Relaxed surfaces of Ga2InS3 (C2/c)

Miller indices refer to the conventional cell with roughly a = 11.0 Å, b = 6.4 Å, c = 15.7 Å, beta = 90.1°. A slab's termination, or an adsorbate's site, needn't be the most stable one. Unless it was free, the lattice is the bulk crystal's, which may come from another functional.

A (001) slab (8 Ga, 4 In and 12 S atoms), relaxed in r2SCAN+rVV10:
24
Lattice="6.3644 0 0 3.1822 5.5132 0 0 0 27.0377" pbc="T T F"
S 5.169 1.815 7.166
S 8.503 3.798 7.173
S 5.37 5.432 7.177
Ga 4.226 3.678 8.169
Ga 4.229 0.008 8.313
In 7.404 1.846 8.349
Ga 4.229 0.009 10.795
In 4.227 3.677 10.769
Ga 7.405 1.844 10.947
S 2.191 0.093 11.931
S 5.32 1.725 11.95
S 8.35 3.712 11.938
S 1.197 1.82 15.1
S 4.227 3.807 15.088
S 7.356 5.439 15.106
Ga 2.142 3.688 16.09
Ga 2.136 0.01 16.243
In 5.319 1.855 16.268
Ga 2.135 0.011 18.725
In 2.142 3.686 18.689
Ga 5.321 1.854 18.868
S 4.176 0.1 19.86
S 1.044 1.734 19.865
S 4.378 3.717 19.872
